Relaxed structures: P63mc ZnO(10-10) on Pca21 HfO2(100)

3 cells of ZnO(10-10) on 2 of HfO2(100), with [0001] along [010]; the film is strained by +3.9% and −3.6% in the plane and −0.5% along its normal. The learned potential PET-MAD placed the film on the substrate, for up to three pairs of terminations. DFT then relaxed up to 6 Å on each side of the interface, with the rest of the substrate held and the rest of the film rigid, and the same atoms of each slab alone.

The interface (28 Hf, 104 O and 48 Zn atoms), relaxed in r2SCAN+rVV10:
180
Lattice="5.0147 0 0 0 10.0742 0 0 0 53.76" pbc="T T F"
O 0.015 3.817 7.024
O 0.015 8.854 7.024
O 2.463 1.127 7.209
O 2.463 6.164 7.209
Hf 1.203 2.534 7.958
Hf 1.203 7.571 7.958
Hf 3.792 4.989 8.14
Hf 3.792 10.026 8.14
O 2.72 3.434 8.826
O 2.72 8.472 8.826
O 0.083 1.286 9.075
O 0.083 6.323 9.075
O 0.11 3.794 9.614
O 0.11 8.831 9.614
O 2.738 0.844 9.952
O 2.738 5.881 9.952
Hf 3.818 2.518 10.548
Hf 3.818 7.554 10.548
Hf 1.179 5.009 10.873
Hf 1.179 10.046 10.873
O 2.18 3.27 11.445
O 2.18 8.307 11.445
O 4.831 1.26 11.865
O 4.831 6.297 11.865
O 4.823 3.772 12.172
O 4.823 8.809 12.172
O 2.146 0.694 12.66
O 2.146 5.731 12.66
Hf 1.165 2.522 13.178
Hf 1.165 7.559 13.178
Hf 3.849 0.003 13.519
Hf 3.849 5.04 13.519
O 2.869 3.213 14.038
O 2.869 8.25 14.038
O 0.203 1.261 14.575
O 0.203 6.298 14.575
O 0.203 3.779 14.734
O 0.203 8.816 14.734
O 2.869 0.694 15.271
O 2.869 5.731 15.271
Hf 3.849 2.522 15.79
Hf 3.849 7.559 15.79
Hf 1.165 0.003 16.131
Hf 1.165 5.04 16.131
O 2.146 3.213 16.649
O 2.146 8.25 16.649
O 4.812 1.261 17.186
O 4.812 6.298 17.186
O 4.812 3.779 17.345
O 4.812 8.816 17.345
O 2.146 0.694 17.883
O 2.146 5.731 17.883
Hf 1.165 2.522 18.401
Hf 1.165 7.559 18.401
Hf 3.849 0.003 18.742
Hf 3.849 5.04 18.742
O 2.869 3.213 19.26
O 2.869 8.25 19.26
O 0.194 1.249 19.715
O 0.18 6.304 19.761
O 0.194 3.791 20.052
O 0.157 8.826 20.096
O 2.854 0.737 20.483
O 2.826 5.794 20.47
Hf 3.873 2.489 21.036
Hf 3.782 7.542 21.061
Hf 1.237 0.001 21.374
Hf 1.185 5.06 21.382
O 2.278 3.361 21.893
O 2.125 8.307 21.957
O 0.063 1.362 22.215
O 4.897 6.365 22.303
O 4.91 3.844 22.854
O 4.685 8.901 23.038
O 2.483 0.82 23.136
O 2.355 5.957 23.095
Hf 1.307 2.418 23.558
Hf 1.097 7.518 23.637
Hf 3.757 5.014 24.1
Hf 3.746 10.05 24.519
O 2.553 3.503 24.643
O 2.019 8.799 24.834
O 0.285 1.303 24.884
O 0.324 6.084 24.868
O 4.185 8.732 26.136
O 3.316 5.265 26.245
O 3.189 1.47 26.343
Zn 1.346 5.229 26.358
Zn 1.28 1.746 26.539
Zn 1.185 8.641 26.571
Zn 3.727 3.354 26.981
Zn 3.998 6.899 27.103
O 0.715 3.531 27.165
O 0.976 6.893 27.382
Zn 3.932 0.126 27.518
O 0.905 0.173 27.598
O 3.341 3.496 28.998
Zn 1.35 3.532 29.062
O 3.458 6.858 29.066
Zn 1.478 6.833 29.229
O 3.41 0.13 29.357
Zn 1.446 0.169 29.429
Zn 3.907 5.152 29.992
O 0.867 1.917 30.085
Zn 3.905 1.918 30.056
O 0.878 5.158 30.063
O 0.909 8.495 30.104
Zn 3.959 8.457 30.085
Zn 1.434 1.82 31.955
O 3.414 1.824 31.967
Zn 1.434 5.178 31.955
O 3.414 5.182 31.967
Zn 1.434 8.536 31.955
O 3.414 8.54 31.967
O 0.906 0.144 32.841
O 0.906 3.502 32.841
O 0.906 6.86 32.841
Zn 3.941 0.142 32.852
Zn 3.941 3.5 32.852
Zn 3.941 6.858 32.852
Zn 1.434 0.141 34.739
Zn 1.434 3.499 34.739
Zn 1.434 6.857 34.739
O 3.414 0.145 34.751
O 3.414 3.503 34.751
O 3.414 6.861 34.751
O 0.906 1.823 35.625
Zn 3.941 1.821 35.636
O 0.906 5.181 35.625
Zn 3.941 5.179 35.636
O 0.906 8.539 35.625
Zn 3.941 8.537 35.636
Zn 1.434 1.82 37.523
O 3.414 1.824 37.535
Zn 1.434 5.178 37.523
O 3.414 5.182 37.535
Zn 1.434 8.536 37.523
O 3.414 8.54 37.535
O 0.906 0.144 38.409
Zn 3.941 0.142 38.42
O 0.906 3.502 38.409
Zn 3.941 3.5 38.42
O 0.906 6.86 38.409
Zn 3.941 6.858 38.42
Zn 1.434 0.141 40.307
O 3.414 0.145 40.318
Zn 1.434 3.499 40.307
O 3.414 3.503 40.318
Zn 1.434 6.857 40.307
O 3.414 6.861 40.318
O 0.906 1.823 41.193
Zn 3.941 1.821 41.204
O 0.906 5.181 41.193
Zn 3.941 5.179 41.204
O 0.906 8.539 41.193
Zn 3.941 8.537 41.204
Zn 1.415 1.823 43.107
O 3.4 1.825 43.093
Zn 1.415 5.181 43.107
O 3.4 5.184 43.093
Zn 1.415 8.539 43.107
O 3.4 8.542 43.093
Zn 3.949 0.146 43.923
Zn 3.949 3.504 43.923
Zn 3.949 6.862 43.923
O 0.902 0.145 43.973
O 0.902 3.503 43.973
O 0.902 6.861 43.973
O 3.402 0.148 45.854
O 3.402 3.506 45.854
O 3.402 6.864 45.854
Zn 1.432 0.148 45.952
Zn 1.432 3.507 45.952
Zn 1.432 6.865 45.952
Zn 4.099 1.827 46.43
Zn 4.099 5.185 46.43
Zn 4.099 8.543 46.43
O 0.92 1.828 46.709
O 0.92 5.186 46.709
O 0.92 8.544 46.709

The strained slab of P63mc ZnO(10-10) alone (48 O and 48 Zn atoms), relaxed in r2SCAN+rVV10:
96
Lattice="5.0147 0 0 0 10.0742 0 0 0 33.6" pbc="T T F"
O 3.436 1.868 6.673
O 3.435 5.225 6.673
O 3.436 8.583 6.672
Zn 1.599 1.866 6.949
Zn 1.598 5.223 6.948
Zn 1.599 8.582 6.949
Zn 3.946 0.187 7.427
Zn 3.947 3.546 7.427
Zn 3.946 6.904 7.427
O 0.902 0.187 7.526
O 0.903 3.546 7.527
O 0.903 6.904 7.526
O 3.418 0.183 9.405
O 3.419 3.541 9.405
O 3.419 6.899 9.406
Zn 1.45 0.183 9.456
Zn 1.45 3.542 9.456
Zn 1.451 6.899 9.456
O 0.903 1.863 10.286
Zn 3.931 1.862 10.271
O 0.903 5.221 10.285
Zn 3.931 5.22 10.271
O 0.904 8.579 10.285
Zn 3.931 8.578 10.271
Zn 1.442 1.857 12.174
O 3.422 1.861 12.185
Zn 1.442 5.215 12.174
O 3.422 5.219 12.185
Zn 1.442 8.573 12.174
O 3.422 8.577 12.185
O 0.913 0.181 13.059
Zn 3.948 0.179 13.071
O 0.913 3.539 13.059
Zn 3.948 3.537 13.071
O 0.913 6.897 13.059
Zn 3.948 6.895 13.071
Zn 1.442 0.178 14.958
O 3.422 0.182 14.969
Zn 1.442 3.536 14.958
O 3.422 3.54 14.969
Zn 1.442 6.894 14.958
O 3.422 6.898 14.969
O 0.913 1.86 15.843
O 0.913 5.218 15.843
O 0.913 8.576 15.843
Zn 3.948 1.858 15.855
Zn 3.948 5.216 15.855
Zn 3.948 8.574 15.855
Zn 1.442 1.857 17.742
Zn 1.442 5.215 17.742
Zn 1.442 8.573 17.742
O 3.422 1.861 17.753
O 3.422 5.219 17.753
O 3.422 8.577 17.753
O 0.913 0.181 18.627
Zn 3.948 0.179 18.639
O 0.913 3.539 18.627
Zn 3.948 3.537 18.639
O 0.913 6.897 18.627
Zn 3.948 6.895 18.639
Zn 1.442 0.178 20.526
O 3.422 0.182 20.537
Zn 1.442 3.536 20.526
O 3.422 3.54 20.537
Zn 1.442 6.894 20.526
O 3.422 6.898 20.537
O 0.913 1.86 21.411
Zn 3.948 1.858 21.423
O 0.913 5.218 21.411
Zn 3.948 5.216 21.423
O 0.913 8.576 21.411
Zn 3.948 8.574 21.423
Zn 1.423 1.86 23.326
O 3.407 1.862 23.312
Zn 1.423 5.218 23.326
O 3.407 5.22 23.312
Zn 1.423 8.576 23.326
O 3.407 8.579 23.312
Zn 3.957 0.183 24.142
Zn 3.957 3.541 24.142
Zn 3.957 6.899 24.142
O 0.91 0.182 24.192
O 0.91 3.54 24.192
O 0.91 6.898 24.192
O 3.41 0.185 26.073
O 3.41 3.543 26.073
O 3.41 6.901 26.073
Zn 1.439 0.185 26.171
Zn 1.439 3.543 26.171
Zn 1.439 6.902 26.171
Zn 4.106 1.864 26.649
Zn 4.106 5.222 26.649
Zn 4.106 8.58 26.649
O 0.927 1.864 26.928
O 0.927 5.222 26.928
O 0.927 8.581 26.928
